Relaxed surfaces of Li2BNi2 (P4/mbm)

Miller indices refer to the conventional cell with roughly a = 5.1 Å, c = 4.4 Å. A slab's termination, or an adsorbate's site, needn't be the most stable one. Unless it was free, the lattice is the bulk crystal's, which may come from another functional.

A (001) slab (6 B, 12 Li and 12 Ni atoms), relaxed in r2SCAN with the first 14 atoms held:
30
Lattice="5.1055 0 0 0 5.1055 0 0 0 26.6443" pbc="T T F"
Li 1.662 0.89 11.225
Li 4.215 1.662 11.225
Li 0.89 3.443 11.225
Li 3.443 4.215 11.225
B 0 0 13.322
Ni 3.366 0.813 13.322
Ni 0.813 1.739 13.322
B 2.553 2.553 13.322
Ni 4.292 3.366 13.322
Ni 1.739 4.292 13.322
Li 1.662 0.89 15.42
Li 4.215 1.662 15.42
Li 0.89 3.443 15.42
Li 3.443 4.215 15.42
Li 0 0.001 7.277
Li 2.553 2.553 7.277
Ni 3.386 0.833 9.128
Ni 0.833 1.72 9.128
Ni 4.273 3.386 9.128
Ni 1.72 4.273 9.128
B 0 0 9.451
B 2.553 2.553 9.451
B 0 0 17.193
B 2.553 2.552 17.193
Ni 3.386 0.832 17.516
Ni 0.833 1.72 17.516
Ni 4.273 3.385 17.516
Ni 1.72 4.272 17.516
Li 2.553 2.552 19.367
Li 0 5.105 19.367

A (221) slab (14 B, 28 Li and 28 Ni atoms), relaxed in r2SCAN with the first 26 atoms held:
70
Lattice="7.2202 0 0 3.6101 9.1333 0 0 0 25.6665" pbc="T T F"
Li 1.805 0.783 10.848
B 3.61 2.926 11.175
B 7.22 2.926 11.175
Ni 4.265 7.493 11.175
Ni 6.565 7.493 11.175
Li 5.415 5.068 11.503
Ni 5.415 2.667 11.777
Li 4.156 0.286 12.004
Li 6.674 0.286 12.004
Ni 9.025 7.038 12.232
Li 9.025 4.637 12.506
Ni 2.955 2.212 12.833
Ni 7.875 2.212 12.833
B 3.61 6.779 12.833
B 7.22 6.779 12.833
Li 5.415 8.921 13.161
Ni 5.415 6.52 13.435
Li 4.156 4.139 13.662
Li 6.674 4.139 13.662
Ni 5.415 1.758 13.89
Li 9.025 8.49 14.164
B 3.61 1.499 14.491
B 7.22 1.499 14.491
Ni 2.955 6.066 14.491
Ni 7.875 6.066 14.491
Li 1.805 3.641 14.819
Li 4.991 7.443 6.749
Li 8.856 6.023 7.016
Li 5.646 2.279 7.067
Ni 5.306 4.634 7.657
B 3.427 4.275 7.789
B 7.198 4.315 7.877
Ni 7.766 8.631 7.923
Li 2.911 1.719 8.008
Ni 10.117 8.712 7.993
Ni 1.718 3.961 8.466
Li 7.654 1.64 8.801
Li 6.541 6.38 8.764
Ni 5.348 8.486 8.986
Li 3.616 6.179 9.099
Ni 4.103 3.602 9.465
Ni 6.525 3.657 9.539
Li 5.115 1.291 9.638
B 7.169 8.431 9.632
B 3.562 8.467 9.683
Ni 8.977 7.997 10.154
Li 8.26 5.542 10.29
Ni 1.804 3.131 10.593
Ni 1.806 1.293 15.074
Li 6.181 8.016 15.376
Ni 5.464 5.561 15.513
Li 5.716 3.134 16.028
B 3.659 5.091 15.984
B 7.271 5.127 16.035
Ni 4.305 0.767 16.127
Ni 6.727 0.822 16.202
Li 3.604 7.379 16.567
Ni 9.093 5.072 16.68
Li 3.176 2.785 16.865
Li 7.899 7.178 16.903
Ni 1.892 0.464 17.2
Li 7.919 2.706 17.659
Ni 4.324 4.846 17.674
Ni 6.675 4.927 17.744
B 3.633 0.109 17.79
B 0.183 0.15 17.877
Ni 9.134 8.924 18.009
Li 5.184 2.145 18.599
Li 5.585 7.535 18.651
Li 9.449 6.115 18.917

A (201) slab (10 B, 20 Li and 20 Ni atoms), relaxed in r2SCAN with the first 18 atoms held:
50
Lattice="5.1055 0 0 0 9.8209 0 0 0 24.1723" pbc="T T F"
Li 0.89 0.065 10.235
Li 1.662 4.976 10.235
Ni 1.739 2.298 10.6
Ni 0.813 7.209 10.6
Ni 4.292 1.817 11.391
Ni 3.366 6.727 11.391
Li 3.443 4.05 11.756
Li 4.215 8.96 11.756
B 2.553 1.394 12.086
B 0 6.304 12.086
Li 0.89 3.648 12.416
Li 1.662 8.559 12.416
Ni 0.813 0.971 12.781
Ni 1.739 5.882 12.781
Ni 3.366 0.49 13.572
Ni 4.292 5.4 13.572
Li 4.215 2.723 13.937
Li 3.443 7.633 13.937
Li 3.61 2.201 6.761
Li 4.049 7.112 6.761
Ni 4.287 4.523 7.227
Ni 3.371 9.433 7.227
Li 1.097 1.291 7.807
B 2.598 4.166 7.826
Li 1.456 6.201 7.807
B 5.06 9.077 7.826
Ni 0.881 3.636 8.46
Ni 1.672 8.547 8.46
Ni 3.382 3.109 9.198
Ni 4.277 8.019 9.198
Li 3.457 0.62 9.365
Li 4.201 5.531 9.365
B 0.001 2.742 9.934
B 2.552 7.653 9.934
B 5.105 0.046 14.238
B 2.554 4.956 14.238
Li 1.649 2.168 14.807
Li 0.904 7.078 14.807
Ni 0.829 4.59 14.974
Ni 1.724 9.5 14.974
Ni 3.433 4.062 15.713
Ni 4.225 8.972 15.713
B 0.045 3.532 16.346
B 2.507 8.443 16.346
Li 4.008 1.497 16.366
Li 3.65 6.408 16.366
Ni 1.734 3.175 16.945
Ni 0.819 8.086 16.945
Li 1.496 0.587 17.411
Li 1.057 5.497 17.411
